Relaxed structures: R-3m PtCoO2(0001) on R-3m Ba3As2O8(0001)

13 cells of PtCoO2(0001) on 3 of Ba3As2O8(0001), with [7-5-20] along [10-10]; the film is strained by −1.9% and −1.9% in the plane and +0.9% along its normal. The learned potential PET-MAD placed the film on the substrate, for up to three pairs of terminations. DFT then relaxed up to 6 Å on each side of the interface, with the rest of the substrate held and the rest of the film rigid, and the same atoms of each slab alone.

The interface (18 As, 27 Ba, 26 Co, 124 O and 26 Pt atoms), relaxed in r2SCAN+rVV10:
221
Lattice="0 9.9625 0 -8.6278 -4.9813 0 0 0 46.08" pbc="T T F"
Ba -5.747 -0.002 6.839
Ba -8.623 4.979 6.839
Ba -2.872 4.979 6.839
O -7.117 -2.513 7.277
O -2.89 0.076 7.267
O -7.248 2.444 7.274
O -1.496 2.444 7.274
O -4.241 2.469 7.277
O -5.766 5.057 7.267
O -0.015 5.057 7.267
O -4.372 7.425 7.274
O -1.365 7.45 7.277
As -2.875 1.66 7.867
As -5.751 6.641 7.867
As 0.001 6.641 7.867
O -5.752 -0.003 9.296
O -2.876 4.978 9.296
O 0 9.959 9.296
Ba -8.626 -1.656 9.354
Ba -2.874 -1.656 9.354
Ba -5.75 3.325 9.354
O -2.876 1.651 9.563
O -5.752 6.632 9.563
O 0 6.632 9.563
As -5.752 0 10.988
As 0 0 10.988
As -2.876 4.981 10.988
O -7.14 -0.802 11.544
O -4.364 -0.801 11.544
O -1.388 -0.801 11.544
O -5.752 1.603 11.544
O 0 1.603 11.544
O -7.24 4.18 11.544
O -4.264 4.18 11.544
O -1.488 4.18 11.544
O -2.876 6.584 11.544
Ba -5.752 -3.321 12.113
Ba -2.876 1.66 12.113
Ba 0 6.642 12.113
Ba -2.876 -1.66 13.759
Ba -5.752 3.321 13.759
Ba 0 3.321 13.759
O -7.24 -4.18 14.328
O -5.752 -1.603 14.328
O -7.14 0.801 14.328
O -4.364 0.802 14.328
O -1.388 0.801 14.328
O -2.876 3.378 14.328
O -4.264 5.783 14.328
O -1.488 5.783 14.328
O 0 8.36 14.328
As -5.752 0 14.907
As 0 0 14.907
As -2.876 4.981 14.907
O -2.876 -1.66 16.338
O -5.752 3.321 16.338
O 0 3.321 16.338
Ba -5.752 -3.321 16.47
Ba -2.876 1.66 16.47
Ba 0 6.642 16.47
O -5.752 0 16.602
O 0 0 16.602
O -2.876 4.981 16.602
As -2.876 -1.66 18.033
As -5.752 3.321 18.033
As 0 3.321 18.033
O -7.24 -2.462 18.612
O -4.264 -2.462 18.612
O -2.876 -0.057 18.612
O -7.14 2.519 18.612
O -4.364 2.519 18.612
O -1.388 2.519 18.612
O -5.752 4.924 18.612
O 0 4.924 18.612
O -1.488 7.501 18.612
Ba -5.752 0 19.181
Ba 0 0 19.181
Ba -2.876 4.981 19.181
Ba -5.752 -3.321 20.827
Ba -2.876 1.66 20.827
Ba 0 6.642 20.827
O -7.269 -0.82 21.364
O -5.794 1.728 21.375
O -7.166 4.092 21.383
O -1.371 4.157 21.386
O -2.837 6.702 21.38
O -1.472 9.062 21.373
O -4.256 -0.856 21.494
O -0.005 1.729 21.564
O -4.381 4.131 21.575
As -5.79 3.308 22.019
As 0.001 3.358 22.015
As -2.861 8.292 21.993
O -5.739 -3.142 23.261
O -2.915 1.594 23.283
Ba -5.911 0.078 23.612
O -8.619 -1.338 23.681
O -6.04 3.169 23.683
Ba -2.587 5.162 23.683
O -2.673 8.189 23.668
Ba -0.053 9.655 23.671
As -5.764 -3.276 24.932
As -2.898 1.657 24.964
O -0.104 6.691 24.96
O -1.594 0.743 25.543
O -2.741 3.258 25.493
O -7.08 5.762 25.453
O -4.339 5.964 25.486
O -5.895 -1.718 25.582
O -4.35 1.012 25.552
Ba -5.407 3.585 26.322
Ba -8.61 -2.102 26.356
Ba -3.307 -1.445 26.374
As -0.053 6.673 26.627
O -7.651 0.446 27.212
O -8.101 3.198 27.219
O -1.639 6.407 27.235
Pt -2.903 1.681 29.12
Pt -6.834 -2.18 29.239
Pt -4.311 7.047 29.243
Pt -2.212 -0.894 29.278
Pt -4.872 -0.19 29.251
Pt -7.558 0.489 29.281
Pt -0.276 0.95 29.25
Pt -5.489 2.398 29.262
Pt -8.168 3.245 29.287
Pt -1.029 3.6 29.277
Pt -3.571 4.345 29.255
Pt -6.228 5.204 29.252
Pt -1.641 6.322 29.294
O -7.54 0.528 31.31
O -8.21 3.24 31.312
O -1.601 6.286 31.317
O -6.906 -2.138 31.403
O -2.257 -1 31.418
O -4.89 -0.239 31.404
O -0.243 0.941 31.403
O -2.909 1.69 31.398
O -5.559 2.472 31.414
O -0.9 3.597 31.413
O -3.588 4.376 31.404
O -6.22 5.122 31.401
O -4.221 7.068 31.407
Co -7.11 2.074 32.338
Co -0.472 5.14 32.339
Co -1.136 7.82 32.342
Co -5.783 -3.29 32.367
Co -8.436 -2.519 32.379
Co -3.788 -1.378 32.381
Co -6.448 -0.609 32.355
Co -1.803 0.547 32.37
Co -4.449 1.307 32.37
Co -2.469 3.218 32.369
Co -5.125 3.988 32.379
Co -7.772 4.755 32.355
Co -3.129 5.907 32.359
O -0.03 6.671 33.336
O -7.329 -3.685 33.363
O -5.352 -1.755 33.364
O -7.999 -0.972 33.357
O -3.347 0.161 33.369
O -6.017 0.93 33.352
O -1.361 2.074 33.368
O -4.011 2.838 33.368
O -6.682 3.593 33.357
O -2.009 4.763 33.352
O -4.67 5.53 33.364
O -2.667 7.433 33.359
O -0.692 9.341 33.352
Pt -7.33 -3.672 35.365
Pt -5.339 -1.756 35.365
Pt -7.993 -0.989 35.365
Pt -3.348 0.16 35.365
Pt -6.002 0.926 35.365
Pt -1.357 2.076 35.365
Pt -4.011 2.842 35.365
Pt -6.666 3.609 35.365
Pt -2.02 4.758 35.365
Pt -4.675 5.524 35.365
Pt -0.029 6.674 35.365
Pt -2.684 7.44 35.365
Pt -0.693 9.356 35.365
O -7.326 -3.668 37.333
O -5.335 -1.752 37.333
O -7.99 -0.986 37.333
O -3.344 0.163 37.333
O -5.999 0.93 37.333
O -1.353 2.079 37.333
O -4.008 2.846 37.333
O -6.663 3.612 37.333
O -2.017 4.761 37.333
O -4.672 5.528 37.333
O -0.026 6.677 37.333
O -2.681 7.444 37.333
O -0.69 9.36 37.333
Co -6.885 -2.136 38.357
Co -2.239 -0.987 38.357
Co -4.894 -0.221 38.357
Co -7.549 0.546 38.357
Co -0.248 0.929 38.357
Co -2.903 1.695 38.357
Co -5.558 2.462 38.357
Co -8.212 3.228 38.357
Co -0.912 3.611 38.357
Co -3.567 4.378 38.357
Co -6.221 5.144 38.357
Co -1.575 6.293 38.357
Co -4.23 7.06 38.357
O -5.779 -3.286 39.25
O -8.433 -2.52 39.25
O -3.788 -1.37 39.25
O -6.442 -0.604 39.25
O -1.797 0.546 39.25
O -4.451 1.312 39.25
O -7.106 2.079 39.25
O -2.46 3.228 39.25
O -5.115 3.994 39.25
O -7.77 4.761 39.25
O -0.469 5.144 39.25
O -3.124 5.91 39.25
O -1.133 7.826 39.25

The strained slab of R-3m PtCoO2(0001) alone (26 Co, 52 O and 26 Pt atoms), relaxed in r2SCAN+rVV10:
104
Lattice="0 9.9625 0 -8.6278 -4.9813 0 0 0 23.04" pbc="T T F"
Pt -6.907 -2.142 6.558
Pt -2.261 -0.992 6.558
Pt -4.916 -0.226 6.558
Pt -7.571 0.541 6.558
Pt -0.27 0.924 6.558
Pt -2.925 1.69 6.558
Pt -5.58 2.457 6.558
Pt -8.234 3.223 6.558
Pt -0.934 3.606 6.558
Pt -3.588 4.372 6.558
Pt -6.243 5.139 6.558
Pt -1.597 6.288 6.558
Pt -4.252 7.055 6.558
O -6.898 -2.144 8.635
O -2.252 -0.994 8.636
O -4.906 -0.228 8.635
O -7.561 0.538 8.635
O -0.261 0.921 8.635
O -2.916 1.688 8.635
O -5.57 2.454 8.635
O -8.225 3.221 8.635
O -0.924 3.604 8.635
O -3.579 4.37 8.635
O -6.234 5.136 8.635
O -1.588 6.286 8.635
O -4.243 7.052 8.635
Co -5.791 -3.294 9.619
Co -8.446 -2.527 9.62
Co -3.8 -1.378 9.62
Co -6.455 -0.612 9.619
Co -1.809 0.538 9.62
Co -4.464 1.304 9.62
Co -7.119 2.071 9.62
Co -2.473 3.22 9.619
Co -5.128 3.987 9.62
Co -7.782 4.753 9.62
Co -0.482 5.136 9.62
Co -3.136 5.902 9.62
Co -1.145 7.818 9.619
O -7.339 -3.677 10.616
O -5.348 -1.761 10.616
O -8.003 -0.995 10.616
O -3.357 0.155 10.616
O -6.012 0.921 10.616
O -1.366 2.071 10.616
O -4.021 2.837 10.616
O -6.676 3.603 10.616
O -2.03 4.752 10.616
O -4.685 5.519 10.616
O -0.039 6.669 10.616
O -2.693 7.435 10.616
O -0.703 9.351 10.616
Pt -7.338 -3.676 12.623
Pt -5.347 -1.76 12.623
Pt -8.002 -0.994 12.623
Pt -3.356 0.156 12.623
Pt -6.011 0.922 12.623
Pt -1.365 2.071 12.623
Pt -4.02 2.838 12.623
Pt -6.675 3.604 12.623
Pt -2.029 4.754 12.623
Pt -4.684 5.52 12.623
Pt -0.038 6.67 12.623
Pt -2.693 7.436 12.623
Pt -0.702 9.352 12.623
O -7.335 -3.673 14.591
O -5.344 -1.757 14.591
O -7.999 -0.991 14.591
O -3.353 0.159 14.591
O -6.008 0.925 14.591
O -1.362 2.075 14.591
O -4.017 2.841 14.591
O -6.671 3.608 14.591
O -2.026 4.757 14.591
O -4.68 5.524 14.591
O -0.035 6.673 14.591
O -2.689 7.439 14.591
O -0.698 9.355 14.591
Co -6.894 -2.141 15.615
Co -2.248 -0.991 15.615
Co -4.903 -0.225 15.615
Co -7.557 0.541 15.615
Co -0.257 0.924 15.615
Co -2.912 1.691 15.615
Co -5.566 2.457 15.615
Co -8.221 3.224 15.615
Co -0.92 3.607 15.615
Co -3.575 4.373 15.615
Co -6.23 5.139 15.615
Co -1.584 6.289 15.615
Co -4.239 7.055 15.615
O -5.787 -3.29 16.508
O -8.442 -2.524 16.508
O -3.796 -1.375 16.508
O -6.451 -0.608 16.508
O -1.805 0.541 16.508
O -4.46 1.308 16.508
O -7.115 2.074 16.508
O -2.469 3.224 16.508
O -5.124 3.99 16.508
O -7.778 4.756 16.508
O -0.478 5.14 16.508
O -3.133 5.906 16.508
O -1.142 7.822 16.508

The interface (18 As, 27 Ba, 26 Co, 124 O and 26 Pt atoms), relaxed in r2SCAN+rVV10:
221
Lattice="0 9.9625 0 -8.6278 -4.9813 0 0 0 46.08" pbc="T T F"
Ba -5.747 -0.002 7.049
Ba -8.623 4.979 7.049
Ba -2.872 4.979 7.049
O -7.117 -2.513 7.487
O -2.89 0.076 7.476
O -7.248 2.444 7.484
O -1.496 2.444 7.484
O -4.241 2.469 7.487
O -5.766 5.057 7.476
O -0.015 5.057 7.476
O -4.372 7.425 7.484
O -1.365 7.45 7.487
As -2.875 1.66 8.077
As -5.751 6.641 8.077
As 0.001 6.641 8.077
O -5.752 -0.003 9.505
O -2.876 4.978 9.505
O 0 9.959 9.505
Ba -8.626 -1.656 9.563
Ba -2.874 -1.656 9.563
Ba -5.75 3.325 9.563
O -2.876 1.651 9.773
O -5.752 6.632 9.773
O 0 6.632 9.773
As -5.752 0 11.198
As 0 0 11.198
As -2.876 4.981 11.198
O -7.14 -0.802 11.754
O -4.364 -0.801 11.754
O -1.388 -0.801 11.754
O -5.752 1.603 11.754
O 0 1.603 11.754
O -7.24 4.18 11.754
O -4.264 4.18 11.754
O -1.488 4.18 11.754
O -2.876 6.584 11.754
Ba -5.752 -3.321 12.322
Ba -2.876 1.66 12.322
Ba 0 6.642 12.322
Ba -2.876 -1.66 13.969
Ba -5.752 3.321 13.969
Ba 0 3.321 13.969
O -7.24 -4.18 14.537
O -5.752 -1.603 14.537
O -7.14 0.801 14.537
O -4.364 0.802 14.537
O -1.388 0.801 14.537
O -2.876 3.378 14.537
O -4.264 5.783 14.537
O -1.488 5.783 14.537
O 0 8.36 14.537
As -5.752 0 15.117
As 0 0 15.117
As -2.876 4.981 15.117
O -2.876 -1.66 16.548
O -5.752 3.321 16.548
O 0 3.321 16.548
Ba -5.752 -3.321 16.679
Ba -2.876 1.66 16.679
Ba 0 6.642 16.679
O -5.752 0 16.811
O 0 0 16.811
O -2.876 4.981 16.811
As -2.876 -1.66 18.242
As -5.752 3.321 18.242
As 0 3.321 18.242
O -7.24 -2.462 18.822
O -4.264 -2.462 18.822
O -2.876 -0.057 18.822
O -7.14 2.519 18.822
O -4.364 2.519 18.822
O -1.388 2.519 18.822
O -5.752 4.924 18.822
O 0 4.924 18.822
O -1.488 7.501 18.822
Ba -5.752 0 19.39
Ba 0 0 19.39
Ba -2.876 4.981 19.39
Ba -5.752 -3.321 21.037
Ba -2.876 1.66 21.037
Ba 0 6.642 21.037
O -7.244 -0.865 21.607
O -4.257 -0.861 21.606
O -1.492 -0.863 21.603
O -5.754 1.725 21.612
O 0 1.723 21.603
O -7.133 4.119 21.601
O -4.37 4.119 21.609
O -1.381 4.119 21.609
O -2.876 6.707 21.609
As -2.875 -1.659 22.181
As -5.753 3.322 22.184
As 0 3.319 22.183
O -2.903 1.697 23.59
O -5.718 6.647 23.597
O -0.013 6.614 23.596
Ba -5.752 -0.004 23.803
Ba -8.62 4.976 23.788
Ba -2.877 4.981 23.81
O -8.623 -1.675 23.868
O -2.869 -1.647 23.867
O -5.769 3.332 23.87
As -2.889 1.68 25.288
As -5.73 6.643 25.296
As -0.008 6.622 25.295
O -1.498 0.889 25.832
O -7.104 5.827 25.845
O -0.024 8.219 25.846
O -5.767 -1.729 25.858
O -7.24 0.876 25.855
O -4.249 0.856 25.851
O -2.899 3.261 25.87
O -1.37 5.814 25.869
O -4.348 5.868 25.87
Ba -8.62 -1.751 26.475
Ba -2.808 -1.595 26.472
Ba -5.828 3.342 26.482
O -8.119 -3.437 28.988
O -6.138 -1.537 29.012
O -1.493 -0.394 28.989
O -4.127 0.369 29.008
O -6.785 1.159 29.009
O -2.137 2.301 28.997
O -4.797 3.061 28.998
O -7.442 3.823 28.987
O -0.153 4.217 29.001
O -2.807 4.978 29.028
O -5.463 5.738 29
O -0.823 6.897 29.001
O -3.476 7.658 29.002
Co -5.029 -2.69 29.924
Co -7.676 -1.917 29.946
Co -3.031 -0.77 29.947
Co -5.684 -0.003 29.915
Co -8.338 0.773 29.923
Co -1.036 1.145 29.916
Co -3.685 1.909 29.92
Co -6.345 2.679 29.947
Co -1.706 3.827 29.933
Co -4.356 4.6 29.931
Co -7.014 5.361 29.916
Co -2.361 6.508 29.933
Co -0.375 8.43 29.916
O -6.572 -3.073 30.945
O -7.233 -0.377 30.949
O -2.582 0.765 30.945
O -5.232 1.526 30.949
O -7.899 2.302 30.946
O -3.254 3.441 30.948
O -8.56 4.978 30.942
O -1.253 5.361 30.95
O -3.916 6.133 30.95
O -4.585 -1.157 30.95
O -0.598 2.676 30.951
O -5.907 4.217 30.951
O -1.918 8.043 30.951
Pt -6.569 -3.067 32.929
Pt -4.58 -1.153 32.931
Pt -7.232 -0.382 32.931
Pt -2.586 0.765 32.929
Pt -5.238 1.529 32.93
Pt -7.895 2.298 32.929
Pt -0.596 2.678 32.932
Pt -3.249 3.446 32.931
Pt -5.906 4.215 32.931
Pt -8.559 4.979 32.927
Pt -1.258 5.364 32.931
Pt -3.914 6.128 32.931
Pt -1.92 8.045 32.932
O -6.568 -3.066 34.939
O -4.577 -1.15 34.939
O -7.232 -0.384 34.939
O -2.586 0.765 34.939
O -5.241 1.532 34.939
O -7.895 2.298 34.939
O -0.595 2.681 34.939
O -3.25 3.448 34.939
O -5.904 4.214 34.939
O -8.559 4.98 34.939
O -1.258 5.363 34.939
O -3.913 6.13 34.939
O -1.922 8.046 34.939
Co -8.117 -3.45 35.929
Co -6.127 -1.534 35.929
Co -1.481 -0.384 35.929
Co -4.135 0.382 35.929
Co -6.79 1.148 35.929
Co -2.144 2.298 35.929
Co -4.799 3.064 35.929
Co -7.454 3.831 35.929
Co -0.153 4.214 35.929
Co -2.808 4.98 35.929
Co -5.463 5.747 35.929
Co -0.817 6.896 35.929
Co -3.472 7.662 35.929
O -5.02 -2.683 36.884
O -7.674 -1.917 36.884
O -3.029 -0.767 36.884
O -5.683 -0.001 36.884
O -8.338 0.766 36.884
O -1.038 1.149 36.884
O -3.692 1.915 36.884
O -6.347 2.682 36.884
O -1.701 3.831 36.884
O -4.356 4.597 36.884
O -7.011 5.364 36.884
O -2.365 6.513 36.884
O -0.374 8.429 36.884
Pt -5.018 -2.655 39.032
Pt -7.672 -1.889 39.032
Pt -3.027 -0.74 39.032
Pt -5.681 0.027 39.032
Pt -8.336 0.793 39.032
Pt -1.036 1.176 39.032
Pt -3.69 1.943 39.032
Pt -6.345 2.709 39.032
Pt -1.699 3.859 39.032
Pt -4.354 4.625 39.032
Pt -7.009 5.391 39.032
Pt -2.363 6.541 39.032
Pt -0.372 8.457 39.032

The strained slab of R-3m PtCoO2(0001) alone (26 Co, 52 O and 26 Pt atoms), relaxed in r2SCAN+rVV10:
104
Lattice="0 9.9625 0 -8.6278 -4.9813 0 0 0 23.04" pbc="T T F"
O -8.118 -3.454 6.491
O -6.128 -1.538 6.491
O -1.482 -0.389 6.491
O -4.136 0.378 6.491
O -6.791 1.144 6.491
O -2.146 2.293 6.491
O -4.8 3.06 6.491
O -7.455 3.826 6.491
O -0.154 4.209 6.491
O -2.809 4.976 6.491
O -5.464 5.742 6.491
O -0.818 6.892 6.491
O -3.473 7.658 6.491
Co -5.021 -2.688 7.397
Co -7.676 -1.921 7.397
Co -3.03 -0.772 7.397
Co -5.685 -0.006 7.397
Co -8.34 0.761 7.397
Co -1.039 1.144 7.397
Co -3.694 1.91 7.397
Co -6.349 2.676 7.397
Co -1.703 3.826 7.397
Co -4.358 4.593 7.397
Co -7.013 5.359 7.397
Co -2.367 6.508 7.397
Co -0.376 8.424 7.397
O -6.57 -3.071 8.428
O -4.579 -1.155 8.428
O -7.234 -0.389 8.428
O -2.588 0.76 8.428
O -5.243 1.527 8.428
O -7.897 2.293 8.428
O -0.597 2.676 8.428
O -3.252 3.443 8.428
O -5.906 4.209 8.428
O -8.561 4.975 8.428
O -1.261 5.359 8.428
O -3.915 6.125 8.428
O -1.924 8.041 8.428
Pt -6.57 -3.071 10.41
Pt -4.579 -1.156 10.41
Pt -7.234 -0.389 10.41
Pt -2.588 0.76 10.41
Pt -5.243 1.527 10.41
Pt -7.897 2.293 10.41
Pt -0.597 2.676 10.41
Pt -3.252 3.442 10.41
Pt -5.907 4.209 10.41
Pt -8.561 4.975 10.41
Pt -1.261 5.358 10.41
Pt -3.915 6.125 10.41
Pt -1.924 8.041 10.41
O -6.571 -3.072 12.417
O -4.58 -1.156 12.417
O -7.235 -0.39 12.417
O -2.589 0.76 12.417
O -5.244 1.526 12.417
O -7.899 2.292 12.417
O -0.598 2.675 12.417
O -3.253 3.442 12.417
O -5.907 4.208 12.417
O -8.562 4.975 12.417
O -1.262 5.358 12.417
O -3.916 6.124 12.417
O -1.925 8.04 12.417
Co -8.121 -3.455 13.407
Co -6.13 -1.54 13.407
Co -1.484 -0.39 13.407
Co -4.139 0.376 13.407
Co -6.793 1.143 13.407
Co -2.148 2.292 13.407
Co -4.802 3.058 13.407
Co -7.457 3.825 13.407
Co -0.157 4.208 13.407
Co -2.811 4.974 13.407
Co -5.466 5.741 13.407
Co -0.82 6.89 13.407
Co -3.475 7.657 13.407
O -5.023 -2.689 14.363
O -7.678 -1.922 14.363
O -3.032 -0.773 14.363
O -5.687 -0.007 14.363
O -8.341 0.76 14.363
O -1.041 1.143 14.363
O -3.696 1.909 14.363
O -6.35 2.676 14.363
O -1.704 3.825 14.363
O -4.359 4.591 14.363
O -7.014 5.358 14.363
O -2.368 6.507 14.363
O -0.377 8.423 14.363
Pt -5.021 -2.661 16.51
Pt -7.676 -1.895 16.51
Pt -3.03 -0.745 16.51
Pt -5.685 0.021 16.51
Pt -8.339 0.787 16.51
Pt -1.039 1.171 16.51
Pt -3.693 1.937 16.51
Pt -6.348 2.703 16.51
Pt -1.702 3.853 16.51
Pt -4.357 4.619 16.51
Pt -7.012 5.386 16.51
Pt -2.366 6.535 16.51
Pt -0.375 8.451 16.51
